Relaxed structures: P21/c MoO2(100) on P3121 GeO2(10-10)

1 cell of MoO2(100) on 1 of GeO2(10-10), with [010] along [1-210]; the film is strained by +1.3% and +0.3% in the plane and −0.5% along its normal. The learned potential PET-MAD placed the film on the substrate, for up to three pairs of terminations. DFT then relaxed up to 6 Å on each side of the interface, with the rest of the substrate held and the rest of the film rigid, and the same atoms of each slab alone.

The slab of P3121 GeO2(10-10) alone (15 Ge and 30 O atoms), relaxed in r2SCAN+rVV10:
45
Lattice="4.9275 0 0 0 5.6507 0 0 0 33.6" pbc="T T F"
O 3.991 3.279 6.749
O 3.441 0.476 6.783
Ge 4.143 1.817 7.685
Ge 3.369 4.616 7.671
O 0.864 1.375 8.034
O 1.721 4.321 8.163
Ge 0.915 5.577 9.049
O 3.461 2.227 9.224
O 4.221 4.967 9.204
O 1.617 0.401 10.555
Ge 2.655 1.804 10.706
O 1.708 3.222 11.053
O 3.76 1.395 12.008
O 4.369 4.255 12.36
Ge 1.1 3.767 12.594
Ge 3.564 0 13.051
O 1.905 5.162 13.285
O 1.296 2.372 13.637
O 4.19 0.488 14.605
Ge 0.264 1.884 14.956
O 4.19 3.279 15.308
O 1.296 1.395 16.276
O 1.905 4.255 16.627
Ge 3.564 3.767 16.862
Ge 1.1 0 17.318
O 4.369 5.162 17.552
O 3.76 2.372 17.904
O 1.726 0.488 18.872
Ge 2.727 1.884 19.224
O 1.726 3.279 19.575
O 3.76 1.395 20.543
O 4.369 4.255 20.895
Ge 1.1 3.767 21.129
Ge 3.574 5.647 21.578
O 1.902 5.194 21.759
O 1.149 2.486 22.309
O 4.274 0.44 23.105
Ge 0.447 2.638 23.902
O 3.73 3.2 24.037
O 1.238 4.163 24.589
Ge 0.052 5.545 24.633
O 0.986 1.335 24.917
Ge 2.946 3.692 25.644
O 3.733 5.268 25.79
O 2.547 2.672 26.839

The strained slab of P21/c MoO2(100) alone (12 Mo and 24 O atoms), relaxed in r2SCAN+rVV10:
36
Lattice="4.9275 0 0 0 5.6507 0 0 0 26.88" pbc="T T F"
O 1.476 0.394 6.912
O 1.228 3.22 6.912
Mo 2.428 2.03 7.65
Mo 0.276 4.855 7.651
O 3.957 0.73 8.084
O 3.675 3.556 8.084
O 1.504 1.596 9.251
O 1.2 4.421 9.252
Mo 0.048 0.343 9.792
Mo 2.656 3.168 9.792
O 4.072 2.018 10.528
O 3.561 4.842 10.529
O 1.089 0.383 11.579
O 1.613 3.211 11.577
Mo 0.16 2.073 12.344
Mo 2.545 4.898 12.343
O 3.681 0.796 12.909
O 3.946 3.619 12.91
O 1.227 1.673 13.968
O 1.478 4.497 13.968
Mo 2.624 0.383 14.536
Mo 0.082 3.21 14.534
O 3.562 2.072 15.32
O 4.066 4.896 15.317
O 1.595 0.454 16.354
O 1.112 3.281 16.355
Mo 2.509 2.127 17.098
Mo 0.197 4.954 17.097
O 3.963 0.872 17.649
O 3.667 3.7 17.645
O 1.483 1.759 18.804
O 1.22 4.583 18.797
Mo 4.885 0.47 19.257
Mo 2.75 3.294 19.256
O 3.925 2.048 19.981
O 3.708 4.872 19.984
